Relaxed point defects in Tm2OS2 (P21/c)

Each is one defect in a periodic cell, named by the atoms that it adds and removes. Nearby atoms may have rearranged, and its site needn't be the most stable one. Unless it was free, the lattice is the bulk crystal's, which may come from another functional.

O in place of one Tm atom (O13S24Tm23, charge -3), loosely relaxed in r2SCAN:
60
Lattice="-1.1227 -6.7546 6.6601 -7.0174 0 -6.6532 9.2628 -6.7546 -6.667" pbc="T T T"
O 0.125 -4.912 -9.677
S 3.115 -9.305 -9.462
Tm 0.937 -7.694 -8.965
O 2.479 -6.297 -8.744
Tm 4.36 -7.085 -8.376
Tm -1.42 -3.875 -8.377
Tm 1.962 -4.466 -7.879
Tm 1.921 -11.157 -7.789
O 0.407 -9.508 -7.739
S -0.209 -5.981 -7.016
S -3.474 -4.918 -6.886
S 5.769 -8.661 -6.487
S -2.281 -1.921 -6.439
S -5.576 -1.04 -6.288
S 2.69 -7.535 -5.894
O 1.993 -10.507 -5.801
O 1.948 -3.987 -5.691
Tm 0.513 -8.998 -5.615
Tm 3.795 -9.866 -4.991
Tm -2.067 -6.423 -4.962
Tm 6.154 -6.41 -5.003
Tm -4.324 -3.029 -5.034
Tm 1.381 -5.732 -4.477
S -1.28 -10.647 -4.388
O 7.823 -7.497 -4.388
O -0.202 -7.324 -4.272
S -0.831 -4.251 -3.866
S 4.181 -11.999 -3.481
S -4.069 -5.263 -3.532
S 4.045 -5.31 -3.527
S -2.908 -1.561 -3.156
S 5.182 -8.276 -3.111
S -2.941 -8.231 -3.044
S 1.981 -2.562 -2.885
S 1.894 -9.303 -2.806
O 1.35 -6.178 -2.303
Tm -0.229 -7.767 -2.158
Tm -0.193 -1.03 -2.163
Tm 5.54 -10.509 -1.677
Tm 3.201 -7.166 -1.675
Tm -4.938 -7.177 -1.601
Tm -2.656 -3.75 -1.647
Tm 0.841 -4.359 -1.158
O -0.741 -9.589 -1.033
O -0.766 -2.835 -1.029
S 6.748 -12.683 -0.689
S -1.33 -5.893 -0.54
S 3.521 -11.621 -0.246
S -4.592 -4.969 -0.183
S 4.708 -8.648 0.23
S 1.442 -7.675 0.55
O 0.823 -4.03 0.992
Tm -0.752 -9.183 1.143
Tm -0.75 -2.372 1.149
Tm 2.757 -9.863 1.666
Tm -3.186 -6.428 1.694
Tm 0.278 -5.786 2.168
O -1.291 -7.378 2.325
S -1.889 -4.273 2.724
O 0.258 -6.206 4.31

O in place of one Tm atom (O13S24Tm23, charge -5), loosely relaxed in r2SCAN:
60
Lattice="-1.1227 -6.7546 6.6601 -7.0174 0 -6.6532 9.2628 -6.7546 -6.667" pbc="T T T"
S 3.104 -9.343 -9.464
Tm 0.877 -7.728 -8.933
O 2.439 -6.35 -8.673
Tm 4.32 -7.123 -8.306
Tm -1.449 -3.77 -8.268
Tm 1.983 -4.471 -7.84
Tm 1.921 -11.18 -7.744
O 0.47 -9.531 -7.7
S -0.253 -5.888 -7.004
S -3.526 -4.873 -6.874
S 4.497 -4.893 -6.882
S 5.775 -8.635 -6.447
S -2.309 -1.883 -6.397
S -5.57 -1.036 -6.301
S 2.575 -7.667 -5.913
O 2.027 -10.65 -5.727
O 1.917 -3.989 -5.619
Tm 0.325 -9.416 -5.396
Tm 6.531 -5.944 -5.198
Tm -2.042 -6.429 -4.959
Tm -4.361 -3.028 -5.028
Tm 3.804 -9.85 -4.914
Tm 1.374 -5.834 -4.529
O 7.876 -7.428 -4.384
O -0.221 -7.412 -4.266
S -0.801 -4.259 -3.814
S 4.22 -5.243 -3.567
S -4.043 -5.273 -3.519
S 4.183 -12.002 -3.391
S -0.659 -11.09 -3.3
S -2.95 -1.601 -3.158
S -2.905 -8.301 -3.094
S 5.237 -8.331 -3.064
S 2.054 -2.593 -2.839
S 2.011 -9.244 -2.687
O 1.387 -6.176 -2.354
Tm -0.105 -1.133 -2.196
Tm -0.171 -7.814 -2.139
Tm 3.311 -7.094 -1.75
Tm -4.885 -7.167 -1.616
Tm -2.677 -3.729 -1.603
Tm 5.534 -10.487 -1.419
Tm 0.825 -4.407 -1.158
O -0.764 -2.862 -1.021
S 6.786 -12.852 -0.942
O -0.756 -9.498 -0.884
S -1.352 -5.916 -0.595
S -4.579 -4.984 -0.146
S 4.498 -8.437 0.173
S 1.354 -7.621 0.592
O 5.92 -10.821 0.676
O 0.801 -4.022 0.988
Tm -0.752 -9.174 1.205
Tm -0.789 -2.32 1.152
Tm 2.694 -9.818 1.632
Tm -3.219 -6.406 1.781
Tm 0.251 -5.752 2.187
O -1.314 -7.358 2.354
S -1.896 -4.253 2.672
O 0.308 -6.223 4.305

O in place of one Tm atom (O13S24Tm23, charge +2, atomic moments summing to 0.7 μB), loosely relaxed in r2SCAN:
60
Lattice="-1.1227 -6.7546 6.6601 -7.0174 0 -6.6532 9.2628 -6.7546 -6.667" pbc="T T T"
O 0.88 -7.313 -10.945
S 3.153 -9.215 -9.28
O 2.685 -6.096 -9.08
Tm 1.073 -7.616 -8.85
Tm 4.549 -7.059 -8.474
Tm -1.481 -3.83 -8.232
Tm 1.731 -11.099 -7.927
O 0.199 -9.403 -7.915
Tm 2.026 -4.357 -7.763
S -0.134 -5.951 -7.145
S -3.498 -4.935 -6.713
S -2.347 -1.973 -6.364
S 5.915 -8.677 -6.3
S 3.095 -6.957 -6.19
S -5.685 -0.954 -6.081
O 1.49 -10.825 -5.897
O 1.884 -7.88 -5.683
Tm 0.178 -9.183 -5.616
O 1.958 -4.021 -5.549
Tm 6.116 -6.276 -5.084
Tm -4.337 -3.087 -4.892
Tm -2.164 -6.494 -4.834
Tm 1.35 -12.433 -4.583
S 4.849 -8.618 -4.525
Tm 1.323 -5.916 -4.467
S 4.035 -11.885 -4.312
O -0.318 -7.43 -4.241
S -0.831 -10.97 -3.794
S -0.834 -4.344 -3.779
S 4.158 -5.42 -3.415
S -4.117 -5.257 -3.248
S -2.84 -1.616 -3.06
S -2.979 -8.342 -3.03
S 2.139 -9.268 -2.669
S 1.984 -2.597 -2.668
O 1.286 -6.222 -2.258
Tm -0.233 -7.868 -2.13
Tm -0.198 -1.064 -2.06
Tm 5.422 -10.33 -2.032
Tm -4.965 -7.231 -1.5
Tm 3.086 -7.096 -1.508
Tm -2.579 -3.85 -1.545
Tm 0.809 -4.434 -1.075
S 6.458 -12.614 -0.856
O -0.735 -9.62 -0.902
O -0.781 -2.868 -0.884
S -1.392 -5.985 -0.465
S 3.549 -11.568 -0.334
S 4.642 -8.622 0.101
S -4.789 -4.98 0.296
S 1.434 -7.691 0.667
O 0.814 -4.036 1.118
Tm -0.734 -9.258 1.272
Tm -0.732 -2.443 1.275
Tm -3.023 -6.562 1.699
Tm 2.696 -9.851 1.75
Tm 0.329 -5.855 2.278
O -1.226 -7.441 2.44
S -1.9 -4.317 2.809
O 0.223 -6.22 4.45

O in place of one Tm atom (O13S24Tm23, charge +4, atomic moments summing to 0.7 μB), loosely relaxed in r2SCAN:
60
Lattice="-1.1227 -6.7546 6.6601 -7.0174 0 -6.6532 9.2628 -6.7546 -6.667" pbc="T T T"
O 0.919 -7.349 -10.934
S 3.225 -9.24 -9.163
O 2.72 -6.159 -8.985
Tm 1.101 -7.672 -8.831
Tm 4.553 -7.112 -8.294
Tm -1.409 -3.747 -8.174
Tm 1.844 -11.136 -7.827
O 0.317 -9.423 -7.771
Tm 2.02 -4.371 -7.726
S -0.134 -5.958 -7.184
S -3.492 -4.963 -6.953
S -2.32 -1.929 -6.367
S 5.862 -8.837 -6.105
S -5.626 -0.93 -5.996
S 3.126 -6.731 -5.911
O 1.521 -10.843 -5.795
O 1.917 -3.942 -5.575
Tm 0.295 -9.147 -5.496
O 1.986 -7.752 -5.494
Tm 6.264 -6.3 -5.191
Tm -2.273 -6.508 -4.947
Tm -4.254 -3.09 -4.916
Tm 1.381 -12.446 -4.497
S 4.089 -11.708 -4.49
Tm 1.053 -5.765 -4.482
S 4.826 -8.904 -4.343
O -0.434 -7.369 -4.267
S 3.843 -5.859 -4.032
S -1.016 -4.235 -3.892
S -0.995 -11.03 -3.807
S -4.112 -5.289 -3.28
S -3.02 -8.391 -3.083
S -2.87 -1.484 -3.048
S 1.911 -9.327 -2.764
S 1.983 -2.653 -2.738
O 1.209 -6.194 -2.307
Tm -0.336 -7.815 -2.156
Tm -0.175 -1.082 -2.087
Tm 5.597 -10.362 -1.886
Tm 2.943 -7.243 -1.566
Tm -2.561 -3.822 -1.605
Tm -4.955 -7.291 -1.518
Tm 0.841 -4.431 -1.048
O -0.742 -9.58 -0.906
O -0.77 -2.856 -0.883
S 6.527 -12.699 -0.774
S -1.393 -5.931 -0.474
S 3.599 -11.512 -0.365
S 4.661 -8.596 0.01
S -4.79 -4.937 0.16
S 1.458 -7.633 0.647
O 0.878 -4.025 1.133
Tm -0.746 -9.168 1.25
Tm -0.673 -2.47 1.279
Tm 2.689 -9.803 1.64
Tm -2.98 -6.488 1.674
Tm 0.361 -5.823 2.321
O -1.212 -7.392 2.434
S -1.815 -4.313 2.906
O 0.251 -6.262 4.483

O in place of one Tm atom (O13S24Tm23, charge -2, atomic moments summing to 0.7 μB), loosely relaxed in r2SCAN:
60
Lattice="-1.1227 -6.7546 6.6601 -7.0174 0 -6.6532 9.2628 -6.7546 -6.667" pbc="T T T"
O 0.193 -4.72 -9.678
S 3.099 -9.311 -9.487
Tm 0.918 -7.702 -8.998
O 2.445 -6.284 -8.778
Tm 4.331 -7.084 -8.421
Tm -1.475 -3.865 -8.232
Tm 1.965 -4.453 -7.869
Tm 1.918 -11.167 -7.774
O 0.418 -9.501 -7.752
S -0.215 -5.986 -7.051
S -3.494 -4.946 -6.841
S 5.753 -8.689 -6.521
S -2.301 -1.927 -6.437
S -5.564 -1.041 -6.267
S 2.737 -7.496 -5.898
O 1.988 -10.476 -5.795
Tm 0.55 -8.932 -5.655
O 1.951 -3.985 -5.672
Tm 6.033 -6.499 -5.085
Tm 3.798 -9.875 -4.978
Tm -2.038 -6.434 -4.975
Tm -4.335 -3.044 -5.013
Tm 1.395 -5.721 -4.455
S -1.213 -10.627 -4.357
O 7.763 -7.457 -4.414
O -0.177 -7.308 -4.269
S -0.826 -4.249 -3.877
S 4.189 -12.001 -3.472
S -4.046 -5.353 -3.515
S 4.109 -5.269 -3.495
S -2.907 -1.566 -3.154
S -2.841 -8.377 -3.127
S 5.166 -8.278 -3.133
S 1.976 -2.565 -2.865
S 1.914 -9.309 -2.792
O 1.378 -6.18 -2.298
Tm -0.21 -1.027 -2.156
Tm -0.19 -7.782 -2.144
Tm 5.546 -10.493 -1.7
Tm 3.222 -7.172 -1.666
Tm -2.645 -3.773 -1.658
Tm -4.941 -7.209 -1.609
Tm 0.831 -4.373 -1.145
O -0.756 -9.585 -0.987
O -0.764 -2.839 -1.024
S 6.716 -12.664 -0.67
S -1.343 -5.911 -0.56
S 3.51 -11.612 -0.269
S -4.605 -4.971 -0.196
S 4.708 -8.654 0.208
S 1.438 -7.672 0.55
O 0.817 -4.033 1.001
Tm -0.741 -9.164 1.169
Tm -0.754 -2.358 1.151
Tm 2.727 -9.859 1.636
Tm -3.2 -6.423 1.694
Tm 0.268 -5.79 2.185
O -1.304 -7.366 2.335
S -1.908 -4.268 2.725
O 0.253 -6.223 4.33

O in place of one Tm atom (O13S24Tm23, charge -4, atomic moments summing to 0.8 μB), loosely relaxed in r2SCAN:
60
Lattice="-1.1227 -6.7546 6.6601 -7.0174 0 -6.6532 9.2628 -6.7546 -6.667" pbc="T T T"
S 3.115 -9.318 -9.447
Tm 0.895 -7.72 -8.903
O 2.433 -6.291 -8.715
Tm 4.31 -7.087 -8.329
Tm -1.502 -3.743 -8.262
Tm 1.955 -4.436 -7.862
Tm 1.934 -11.157 -7.773
O 0.447 -9.527 -7.701
S -0.274 -5.876 -7.062
S -3.53 -4.892 -6.85
S 5.777 -8.617 -6.445
S -2.317 -1.882 -6.387
S -5.591 -1.012 -6.288
S 2.562 -7.65 -5.956
O 2.057 -10.624 -5.759
O 1.906 -3.993 -5.633
Tm 0.378 -9.381 -5.441
Tm 6.432 -6.11 -5.133
Tm -2.041 -6.431 -4.957
Tm -4.363 -3.013 -5.009
Tm 3.816 -9.832 -4.931
Tm 1.389 -5.83 -4.512
O 7.87 -7.448 -4.362
O -0.212 -7.402 -4.285
S -0.799 -4.269 -3.82
S -4.043 -5.26 -3.513
S 4.159 -5.27 -3.547
S 4.187 -11.978 -3.405
S -0.783 -10.989 -3.42
S -2.93 -8.268 -3.081
S 5.234 -8.294 -3.062
S -2.932 -1.574 -3.138
S 2.044 -2.59 -2.818
S 2 -9.249 -2.711
O 1.381 -6.191 -2.332
Tm -0.189 -7.809 -2.155
Tm -0.089 -1.126 -2.176
Tm 3.289 -7.126 -1.697
Tm -4.885 -7.144 -1.595
Tm -2.666 -3.727 -1.608
Tm 5.513 -10.477 -1.488
Tm 0.823 -4.414 -1.146
S 6.719 -12.81 -0.958
O -0.76 -2.856 -1.006
O -0.77 -9.504 -0.902
S -1.347 -5.917 -0.567
S 3.4 -11.623 -0.206
S -4.563 -4.966 -0.139
S 4.583 -8.552 0.233
O 6.169 -11.11 0.615
S 1.39 -7.639 0.59
O 0.804 -4.019 1.003
Tm -0.76 -9.175 1.198
Tm -0.774 -2.345 1.171
Tm 2.667 -9.824 1.664
Tm -3.2 -6.399 1.784
Tm 0.271 -5.763 2.191
O -1.293 -7.365 2.364
S -1.878 -4.257 2.713
O 0.299 -6.215 4.322

S in place of one Tm atom (O12S25Tm23, charge +1), relaxed in r2SCAN:
60
Lattice="-1.1227 -6.7546 6.6601 -7.0174 0 -6.6532 9.2628 -6.7546 -6.667" pbc="T T T"
O 0.908 -7.307 -10.993
S 3.136 -9.234 -9.422
Tm 1.003 -7.762 -8.899
O 2.509 -6.185 -8.924
Tm 4.455 -7.009 -8.431
Tm -1.532 -3.756 -8.298
Tm 1.927 -11.127 -7.821
Tm 1.946 -4.333 -7.82
O 0.322 -9.508 -7.729
S -0.121 -6.007 -7.154
S -3.49 -4.92 -6.852
S 5.697 -8.586 -6.408
S -2.374 -1.882 -6.444
S -5.638 -0.89 -6.106
S 2.717 -7.727 -5.944
O 1.662 -10.824 -5.755
O 1.884 -3.973 -5.641
Tm 0.309 -9.209 -5.512
S 4.112 -9.063 -5.082
Tm -2.098 -6.457 -4.999
Tm 6.151 -6.204 -5.025
Tm -4.323 -3.053 -4.991
Tm 1.495 -12.462 -4.481
Tm 1.307 -5.72 -4.428
O -0.207 -7.359 -4.327
S -0.871 -4.285 -3.869
S -0.812 -10.988 -3.788
S 4.06 -12.01 -3.564
S -4.105 -5.31 -3.555
S 4.055 -5.295 -3.532
S 5.024 -8.275 -3.338
S -2.946 -8.304 -3.131
S -2.898 -1.595 -3.091
S 1.919 -9.243 -2.785
S 1.919 -2.545 -2.788
O 1.284 -6.155 -2.295
Tm -0.272 -7.787 -2.167
Tm -0.26 -1.036 -2.167
Tm 5.46 -10.546 -1.743
Tm -2.693 -3.874 -1.673
Tm -4.944 -7.117 -1.646
Tm 3.094 -7.121 -1.617
Tm 0.764 -4.363 -1.132
O -0.804 -9.579 -0.968
O -0.868 -2.809 -0.927
S 6.604 -12.71 -0.646
S -1.377 -5.917 -0.521
S 3.473 -11.613 -0.195
S -4.653 -4.916 -0.222
S 4.65 -8.631 0.109
S 1.368 -7.651 0.56
O 0.795 -3.978 1.021
Tm -0.834 -9.141 1.189
Tm -0.729 -2.4 1.209
Tm 2.635 -9.775 1.662
Tm -3.251 -6.377 1.654
Tm 0.221 -5.786 2.184
O -1.364 -7.338 2.342
S -1.947 -4.221 2.801
O 0.183 -6.201 4.339

S in place of one Tm atom (O12S25Tm23, charge +3), loosely relaxed in r2SCAN:
60
Lattice="-1.1227 -6.7546 6.6601 -7.0174 0 -6.6532 9.2628 -6.7546 -6.667" pbc="T T T"
O 0.84 -7.342 -11.031
S 3.092 -9.258 -9.407
O 2.585 -6.147 -9.105
Tm 0.986 -7.684 -8.928
Tm 4.334 -7.153 -8.365
Tm -1.504 -3.784 -8.304
Tm 1.844 -11.104 -7.876
Tm 1.974 -4.335 -7.88
O 0.289 -9.434 -7.782
S -0.095 -5.98 -7.179
S -3.477 -4.932 -6.784
S 5.58 -8.644 -6.378
S -2.331 -1.956 -6.401
S -5.662 -0.993 -6.102
S 2.635 -7.561 -5.99
O 1.635 -10.736 -5.823
O 1.938 -3.99 -5.676
Tm 0.278 -9.128 -5.536
Tm 6.101 -6.217 -5.083
S 3.918 -8.971 -4.969
Tm -2.135 -6.441 -4.91
Tm -4.315 -3.07 -4.921
Tm 1.328 -12.467 -4.658
S 4.057 -11.857 -4.469
Tm 1.303 -5.678 -4.393
O -0.228 -7.311 -4.306
S -0.849 -10.978 -3.853
S -0.901 -4.234 -3.821
S 4.054 -5.284 -3.553
S 4.998 -8.234 -3.341
S -4.112 -5.263 -3.306
S -2.959 -8.308 -3.104
S -2.92 -1.444 -3.026
S 1.968 -9.227 -2.886
S 1.951 -2.603 -2.745
O 1.286 -6.149 -2.258
Tm -0.271 -7.769 -2.163
Tm -0.215 -1.054 -2.097
Tm 5.541 -10.446 -1.761
Tm -4.969 -7.268 -1.56
Tm 3.114 -7.095 -1.595
Tm -2.625 -3.795 -1.602
Tm 0.807 -4.386 -1.063
O -0.755 -9.581 -1.005
O -0.855 -2.823 -0.867
S 6.646 -12.657 -0.613
S -1.406 -5.912 -0.496
S 3.505 -11.62 -0.403
S 4.666 -8.619 0.125
S -4.8 -5.015 0.128
S 1.409 -7.66 0.567
O 0.818 -4.028 1.104
Tm -0.761 -9.2 1.174
Tm -0.739 -2.471 1.279
Tm 2.688 -9.796 1.637
Tm -3.021 -6.533 1.644
Tm 0.317 -5.841 2.261
O -1.238 -7.426 2.395
S -1.934 -4.319 2.866
O 0.224 -6.235 4.42

S in place of one Tm atom (O12S25Tm23, charge -1), loosely relaxed in r2SCAN:
60
Lattice="-1.1227 -6.7546 6.6601 -7.0174 0 -6.6532 9.2628 -6.7546 -6.667" pbc="T T T"
O 0.945 -7.317 -11.035
S 3.077 -9.212 -9.508
O 2.463 -6.133 -8.967
Tm 0.871 -7.723 -8.83
Tm 4.405 -7.005 -8.459
Tm -1.505 -3.759 -8.28
Tm 1.951 -11.081 -7.788
Tm 1.97 -4.328 -7.805
O 0.328 -9.545 -7.701
S -0.15 -5.899 -7.053
S -3.478 -4.93 -6.838
S 5.583 -8.584 -6.509
S -2.352 -1.907 -6.43
S 2.462 -7.636 -6.182
S -5.629 -0.907 -6.132
S 3.711 -9.319 -5.888
O 1.62 -10.824 -5.709
O 1.9 -3.958 -5.613
Tm 0.249 -9.221 -5.502
Tm -2.077 -6.445 -4.959
Tm 6.07 -6.347 -4.971
Tm -4.322 -3.053 -4.988
Tm 1.438 -12.499 -4.476
Tm 1.35 -5.745 -4.433
O -0.2 -7.375 -4.285
S -0.857 -11.03 -3.765
S -0.831 -4.287 -3.806
S 4.038 -12.037 -3.59
S -4.086 -5.287 -3.528
S 4.022 -5.241 -3.531
S -2.931 -8.29 -3.092
S 5.344 -8.09 -3.069
S -2.901 -1.6 -3.123
S 1.927 -2.532 -2.761
S 1.97 -9.239 -2.709
O 1.351 -6.165 -2.289
Tm -0.191 -7.785 -2.128
Tm -0.254 -1.002 -2.116
Tm 5.434 -10.438 -1.825
Tm 3.245 -7.146 -1.671
Tm -4.93 -7.137 -1.636
Tm -2.661 -3.829 -1.633
Tm 0.795 -4.382 -1.129
O -0.783 -9.557 -0.943
O -0.845 -2.798 -0.904
S 6.614 -12.673 -0.675
S -1.331 -5.918 -0.51
S 3.482 -11.619 -0.205
S -4.56 -5.018 -0.2
S 4.65 -8.644 0.214
S 1.39 -7.64 0.609
O 0.812 -3.995 1.021
Tm -0.803 -9.147 1.215
Tm -0.727 -2.409 1.253
Tm 2.658 -9.783 1.679
Tm -3.24 -6.407 1.698
Tm 0.23 -5.784 2.203
O -1.341 -7.352 2.378
S -1.947 -4.258 2.774
O 0.209 -6.175 4.359

S in place of one Tm atom (O12S25Tm23, charge -3), loosely relaxed in r2SCAN:
60
Lattice="-1.1227 -6.7546 6.6601 -7.0174 0 -6.6532 9.2628 -6.7546 -6.667" pbc="T T T"
Tm 2.557 -5.937 -11.084
O 0.924 -7.384 -10.989
S 3.086 -9.2 -9.507
O 2.466 -6.17 -8.993
Tm 0.851 -7.717 -8.748
Tm 4.394 -7.093 -8.281
Tm -1.548 -3.719 -8.328
Tm 1.996 -11.099 -7.854
Tm 1.919 -4.45 -7.751
O 0.39 -9.534 -7.603
S -0.392 -5.803 -7.212
S -3.56 -4.875 -6.861
S 5.799 -8.64 -6.455
S -2.377 -1.898 -6.433
S 2.371 -7.076 -6.308
S -5.665 -0.99 -6.175
S 2.998 -9.759 -5.751
O 1.804 -11.047 -5.674
O 1.887 -3.886 -5.625
Tm 0.602 -9.086 -5.433
Tm -2.061 -6.415 -5.004
Tm 6.055 -6.449 -5
Tm -4.371 -3.05 -4.976
Tm 1.356 -5.658 -4.42
O -0.183 -7.313 -4.293
S -0.795 -11.031 -3.867
S -0.869 -4.248 -3.86
S 4.046 -5.229 -3.552
S 4.052 -12.11 -3.487
S -4.089 -5.281 -3.546
S -2.907 -8.265 -3.141
S -2.929 -1.601 -3.117
S 5.331 -8.149 -3.049
S 1.937 -2.567 -2.799
S 1.934 -9.257 -2.612
O 1.356 -6.163 -2.285
Tm -0.188 -7.779 -2.138
Tm -0.256 -1.021 -2.132
Tm 5.486 -10.45 -1.737
Tm -4.917 -7.167 -1.688
Tm 3.264 -7.134 -1.683
Tm -2.699 -3.771 -1.58
Tm 0.811 -4.386 -1.108
O -0.808 -9.548 -0.97
O -0.775 -2.844 -0.988
S 6.753 -12.629 -0.647
S -1.328 -5.909 -0.506
S 3.569 -11.574 -0.196
S -4.553 -5.128 -0.237
S 4.645 -8.587 0.195
S 1.375 -7.618 0.609
O 0.752 -4.001 1.042
Tm -0.83 -9.126 1.171
Tm -0.867 -2.43 1.187
Tm 2.68 -9.768 1.629
Tm -3.281 -6.4 1.713
Tm 0.211 -5.794 2.177
O -1.37 -7.359 2.367
S -1.934 -4.28 2.836
O 0.23 -6.213 4.316

S in place of one Tm atom (O12S25Tm23, charge -5), loosely relaxed in r2SCAN:
60
Lattice="-1.1227 -6.7546 6.6601 -7.0174 0 -6.6532 9.2628 -6.7546 -6.667" pbc="T T T"
O 0.89 -7.344 -11.016
Tm 2.623 -6.025 -10.952
Tm 0.967 -7.959 -8.771
O 2.466 -6.253 -8.776
Tm 4.499 -7.201 -8.28
Tm -1.473 -3.782 -8.272
Tm 1.906 -4.451 -7.768
Tm 1.831 -11.284 -7.604
O 0.177 -9.694 -7.424
S 2.791 -8.906 -7.216
S -0.145 -6.004 -7.005
S -3.486 -4.95 -6.9
S 4.583 -4.933 -6.777
S 5.899 -8.708 -6.403
S -5.691 -0.889 -6.443
O 1.871 -3.926 -5.628
O 1.661 -11.157 -5.547
Tm 0.976 -9.186 -5.294
Tm -4.323 -3.028 -5.11
Tm -2.053 -6.517 -5.015
Tm 5.95 -6.516 -4.893
S 2.985 -7.469 -4.753
Tm 1.292 -5.69 -4.436
O -0.2 -7.421 -4.27
S -0.937 -4.268 -3.899
S -0.783 -11.092 -3.677
S -4.111 -5.253 -3.592
S 4.055 -12.09 -3.481
S -6.034 -2.071 -3.478
S 4.118 -5.001 -3.431
S -2.866 -1.62 -3.171
S -2.916 -8.274 -3.102
S 5.452 -8.155 -2.917
S 1.895 -2.517 -2.877
S 1.913 -9.356 -2.514
O 1.27 -6.154 -2.299
Tm -0.275 -1.004 -2.177
Tm -0.216 -7.811 -2.126
Tm 3.227 -7.118 -1.942
Tm -4.948 -7.083 -1.722
Tm 5.386 -10.441 -1.608
Tm -2.706 -3.746 -1.609
Tm 0.793 -4.364 -1.179
O -0.766 -2.846 -1.071
O -0.809 -9.555 -0.902
S 6.543 -12.741 -0.765
S -1.376 -5.867 -0.543
S -4.628 -5.024 -0.229
S 4.425 -8.549 0.125
S -3.492 -8.581 0.183
S 1.282 -7.586 0.616
O 0.792 -4 0.925
Tm -0.813 -2.346 1.118
Tm -0.83 -9.111 1.217
Tm 2.629 -9.747 1.634
Tm -3.288 -6.317 1.69
Tm 0.186 -5.717 2.154
O -1.399 -7.287 2.327
S -1.896 -4.169 2.845
O 0.202 -6.159 4.256

S in place of one Tm atom (O12S25Tm23, charge +2, atomic moments summing to 0.7 μB), loosely relaxed in r2SCAN:
60
Lattice="-1.1227 -6.7546 6.6601 -7.0174 0 -6.6532 9.2628 -6.7546 -6.667" pbc="T T T"
O 0.897 -7.295 -11.003
S 3.129 -9.222 -9.42
O 2.522 -6.164 -8.961
Tm 1.003 -7.733 -8.902
Tm 4.457 -6.997 -8.466
Tm -1.524 -3.777 -8.282
Tm 1.874 -11.124 -7.87
O 0.303 -9.49 -7.761
Tm 1.953 -4.334 -7.822
S -0.115 -6.008 -7.146
S -3.494 -4.94 -6.785
S 5.676 -8.579 -6.421
S -2.375 -1.91 -6.434
S -5.632 -0.891 -6.098
S 2.703 -7.681 -5.96
O 1.669 -10.807 -5.803
O 1.895 -3.982 -5.637
Tm 0.308 -9.192 -5.537
S 4.084 -9.009 -5.078
Tm -2.091 -6.479 -4.969
Tm 6.147 -6.189 -5.037
Tm -4.334 -3.038 -4.959
Tm 1.458 -12.439 -4.512
Tm 1.311 -5.717 -4.41
O -0.204 -7.36 -4.321
S -0.816 -10.968 -3.809
S -0.882 -4.284 -3.847
S 4.065 -11.984 -3.687
S 4.062 -5.286 -3.511
S 5.017 -8.255 -3.353
S -4.128 -5.274 -3.429
S -2.955 -8.311 -3.117
S -2.887 -1.576 -3.087
S 1.932 -9.244 -2.791
S 1.91 -2.582 -2.782
O 1.284 -6.161 -2.277
Tm -0.267 -7.8 -2.166
Tm -0.258 -1.04 -2.16
Tm 5.457 -10.524 -1.772
Tm -2.628 -3.821 -1.66
Tm -4.987 -7.234 -1.632
Tm 3.096 -7.124 -1.601
Tm 0.776 -4.379 -1.104
O -0.798 -9.585 -0.967
O -0.843 -2.802 -0.903
S 6.594 -12.702 -0.669
S -1.393 -5.916 -0.512
S 3.477 -11.615 -0.237
S -4.688 -4.945 -0.245
S 4.657 -8.634 0.112
S 1.379 -7.656 0.578
O 0.801 -3.981 1.046
Tm -0.819 -9.163 1.19
Tm -0.723 -2.4 1.236
Tm -3.197 -6.429 1.647
Tm 2.651 -9.788 1.657
Tm 0.223 -5.799 2.189
O -1.343 -7.363 2.346
S -1.95 -4.24 2.789
O 0.188 -6.225 4.342

S in place of one Tm atom (O12S25Tm23, charge -2, atomic moments summing to 0.7 μB), relaxed in r2SCAN:
60
Lattice="-1.1227 -6.7546 6.6601 -7.0174 0 -6.6532 9.2628 -6.7546 -6.667" pbc="T T T"
O 0.951 -7.316 -11.01
S 3.055 -9.219 -9.504
O 2.451 -6.122 -8.984
Tm 0.86 -7.696 -8.776
Tm 4.342 -7.057 -8.363
Tm -1.546 -3.728 -8.301
Tm 2 -11.078 -7.753
Tm 1.927 -4.372 -7.784
O 0.355 -9.556 -7.688
S -0.328 -5.802 -7.148
S -3.547 -4.897 -6.857
S 5.706 -8.649 -6.467
S -2.366 -1.908 -6.422
S 2.333 -7.389 -6.249
S -5.637 -0.924 -6.14
S 3.959 -9.467 -5.782
O 1.672 -10.831 -5.693
O 1.886 -3.932 -5.624
Tm 0.375 -9.172 -5.504
Tm -2.084 -6.427 -4.991
Tm 6.074 -6.359 -4.962
Tm -4.349 -3.051 -4.973
Tm 1.441 -12.508 -4.469
Tm 1.341 -5.732 -4.466
O -0.219 -7.347 -4.298
S -0.853 -11.003 -3.8
S -0.852 -4.269 -3.831
S 4.031 -12.1 -3.532
S -4.098 -5.286 -3.54
S 4.024 -5.233 -3.542
S -2.937 -8.274 -3.123
S 5.36 -8.094 -3.051
S -2.929 -1.609 -3.092
S 1.921 -2.55 -2.774
S 1.969 -9.256 -2.675
O 1.356 -6.174 -2.306
Tm -0.185 -7.788 -2.154
Tm -0.255 -1.013 -2.114
Tm 5.457 -10.451 -1.812
Tm -4.938 -7.169 -1.669
Tm 3.254 -7.139 -1.687
Tm -2.633 -3.852 -1.649
Tm 0.81 -4.397 -1.12
O -0.798 -9.537 -0.959
O -0.817 -2.817 -0.925
S 6.652 -12.674 -0.652
S -1.31 -5.937 -0.512
S 3.514 -11.603 -0.203
S -4.52 -5.105 -0.23
S 4.666 -8.629 0.201
S 1.391 -7.629 0.624
O 0.783 -3.993 1.036
Tm -0.814 -9.135 1.192
Tm -0.768 -2.404 1.251
Tm 2.667 -9.781 1.651
Tm -3.266 -6.421 1.719
Tm 0.212 -5.779 2.207
O -1.356 -7.358 2.383
S -1.967 -4.272 2.767
O 0.207 -6.181 4.358
